Relaxed structures: P63/mmc Ru(0001) on R-3m Sr3V2O8(0001)

4 cells of Ru(0001) on 1 of Sr3V2O8(0001), with [2-1-10] along [1-210]; the film is strained by +3.3% and +3.3% in the plane and −1.5% along its normal. The learned potential PET-MAD placed the film on the substrate, for up to three pairs of terminations. DFT then relaxed up to 6 Å on each side of the interface, with the rest of the substrate held and the rest of the film rigid, and the same atoms of each slab alone.

The interface (O24Ru24Sr9V6), relaxed in r2SCAN+rVV10:
63
Lattice="5.5787 0 0 -2.7894 4.8313 0 0 0 44.8" pbc="T T F"
Sr 5.482 0.011 6.907
O 2.416 0.122 7.148
O 4.235 2.178 7.336
O 1.511 2.726 7.536
V 2.739 1.606 7.919
O -2.598 4.674 9.186
Sr -0.165 3.414 9.324
O 2.885 1.289 9.592
V 5.573 0.002 10.865
O -0.07 1.635 11.36
O 1.397 3.991 11.397
O -1.423 4.078 11.532
Sr 2.789 1.61 12.004
Sr 0 3.221 13.424
O 1.395 0.806 14.022
O 4.183 0.806 14.022
O 2.789 3.22 14.022
V 0 0 14.607
O 0 3.221 15.834
Sr 2.789 1.61 16.07
O 0 0 16.306
V 0 3.221 17.533
O 2.789 0.001 18.118
O 1.395 2.415 18.118
O 4.183 2.415 18.118
Sr 0 0 18.716
Sr 2.789 1.61 20.136
O 1.332 3.98 20.532
O -0.055 1.567 20.743
O -1.448 4.028 20.761
V -0.021 3.207 21.217
O 3.147 1.816 22.714
Sr 2.479 4.664 22.776
O 0.314 3.374 22.864
V 2.648 1.531 24.351
O 1.194 0.659 24.499
Sr -0.237 3.112 25.077
O 3.894 0.661 25.154
O 2.497 3.042 25.158
Ru 3.853 0.623 27.48
Ru 2.47 3.026 27.482
Ru 1.04 0.592 27.563
Ru -0.36 2.996 27.746
Ru 2.459 1.405 29.511
Ru -0.35 1.33 29.596
Ru -1.791 3.843 29.596
Ru 1.115 3.854 29.565
Ru -0.339 3.013 31.644
Ru 1.073 0.614 31.68
Ru 3.807 0.607 31.676
Ru 2.436 2.984 31.677
Ru -0.336 1.398 33.763
Ru 2.453 1.398 33.763
Ru -1.731 3.814 33.763
Ru 1.058 3.814 33.763
Ru 1.059 0.595 35.88
Ru 3.848 0.595 35.88
Ru -0.336 3.01 35.88
Ru 2.454 3.01 35.88
Ru -0.336 1.399 37.893
Ru 2.454 1.399 37.893
Ru -1.73 3.815 37.893
Ru 1.059 3.815 37.893

The strained slab of P63/mmc Ru(0001) alone (Ru24), relaxed in r2SCAN+rVV10:
24
Lattice="5.5787 0 0 -2.7894 4.8313 0 0 0 24" pbc="T T F"
Ru 1.042 0.602 6.857
Ru 3.832 0.602 6.857
Ru -0.352 3.017 6.857
Ru 2.437 3.017 6.857
Ru -0.345 1.402 8.846
Ru 2.445 1.402 8.846
Ru -1.739 3.818 8.846
Ru 1.05 3.818 8.846
Ru 1.042 0.602 10.945
Ru 3.831 0.602 10.945
Ru -0.353 3.017 10.945
Ru 2.436 3.017 10.945
Ru -0.343 1.401 13.038
Ru 2.446 1.401 13.038
Ru -1.738 3.817 13.038
Ru 1.051 3.817 13.038
Ru 1.052 0.598 15.156
Ru 3.841 0.598 15.156
Ru -0.343 3.013 15.156
Ru 2.447 3.013 15.156
Ru -0.343 1.402 17.169
Ru 2.446 1.402 17.169
Ru -1.738 3.818 17.169
Ru 1.052 3.818 17.169
